Crystal record: YZr2Al4 (I4/mmm)

This crystal was built from YTi2Al4 (I4/mmm; itself a constructed crystal) by replacing Ti by Zr.

How was it computed?
r2SCAN: meta-GGA DFT (VASP), gave the structure
PBEsol: plane-wave DFT (VASP), relaxed for itself
MACE-MPA-0: machine-learned potential, relaxed for itself
SOGGA: plane-wave DFT (VASP), relaxed for itself

Computing times, on virtual CPUs of a shared Intel Xeon server
Method | k-points | One run
r2SCAN (VASP) | 9×9×9 | 4 min on 2 CPUs
PBEsol (VASP) | 9×9×9 | 3.3 min on 1 CPU
SOGGA (VASP) | 9×9×9 | 3.7 min on 1 CPU
MACE-MPA-0 | n/a | under 1 s on 1 CPU
One run is the wall time to compute the 7-atom cell from scratch, at fixed geometry with those k-points, plus any analysis of its bands, orbitals and charges, which differs between methods.

SOGGA is a GGA for solids, which keeps the gradient expansion to second order. The density of states is a broadened average over interpolated bands, and can be 20% or more from the value at the Fermi level itself.

Where are the atoms?
{"space_group": "I4/mmm (No. 139)", "abc_angstrom": [7.054, 7.054, 5.792], "angles": [90, 90, 90], "sites": [["Al", "8h", 0.3081, 0.3081, 0], ["Zr", "4d", 0, 0.5, 0.25], ["Y", "2a", 0, 0, 0]]}

What does the calculation predict?
Property | r2SCAN | PBEsol | MACE-MPA-0 | SOGGA
Formation energy (eV/atom) | −0.479 | −0.439 | −0.473 | −0.431
Volume per atom (Å³) | 20.59 | 20.06 | 20.25 | 19.93
Density of states at E_F (states/eV per atom) | 0.88 | 1.00 | n/a | 1.00

It has no band gap in r2SCAN, and the states at the Fermi level are mainly Zr d.

What is known of its stability?
At 0 K, MACE-MPA-0 finds a vibration that is very soft or unstable.